Relaxed crystal structures

V6ReIr (Pm-3), relaxed in r2SCAN:
{"group": "Pm-3", "cell": {"a": 4.769}, "sites": [["V", "6f", 0.2495, 0, 0.5], ["Re", "1a", 0, 0, 0], ["Ir", "1b", 0.5, 0.5, 0.5]]}

V6IrSi (Pm-3), relaxed in r2SCAN:
{"group": "Pm-3", "cell": {"a": 4.719}, "sites": [["V", "6f", 0.2491, 0, 0.5], ["Si", "1a", 0, 0, 0], ["Ir", "1b", 0.5, 0.5, 0.5]]}

V6OsSi (Pm-3), relaxed in r2SCAN:
{"group": "Pm-3", "cell": {"a": 4.719}, "sites": [["V", "6f", 0.2498, 0, 0.5], ["Si", "1a", 0, 0, 0], ["Os", "1b", 0.5, 0.5, 0.5]]}

NbV6Os (Pm-3), relaxed in r2SCAN:
{"group": "Pm-3", "cell": {"a": 4.828}, "sites": [["V", "6f", 0.2562, 0, 0.5], ["Nb", "1a", 0, 0, 0], ["Os", "1b", 0.5, 0.5, 0.5]]}

V6RuSi (Pm-3), relaxed in r2SCAN:
{"group": "Pm-3", "cell": {"a": 4.71}, "sites": [["V", "6f", 0.2496, 0, 0.5], ["Si", "1a", 0, 0, 0], ["Ru", "1b", 0.5, 0.5, 0.5]]}

V6RuOs (Pm-3), relaxed in r2SCAN:
{"group": "Pm-3", "cell": {"a": 4.75}, "sites": [["V", "6f", 0.25, 0, 0.5], ["Os", "1a", 0, 0, 0], ["Ru", "1b", 0.5, 0.5, 0.5]]}

TiV6Os (Pm-3), relaxed in r2SCAN:
{"group": "Pm-3", "cell": {"a": 4.801}, "sites": [["V", "6f", 0.2537, 0, 0.5], ["Ti", "1a", 0, 0, 0], ["Os", "1b", 0.5, 0.5, 0.5]]}
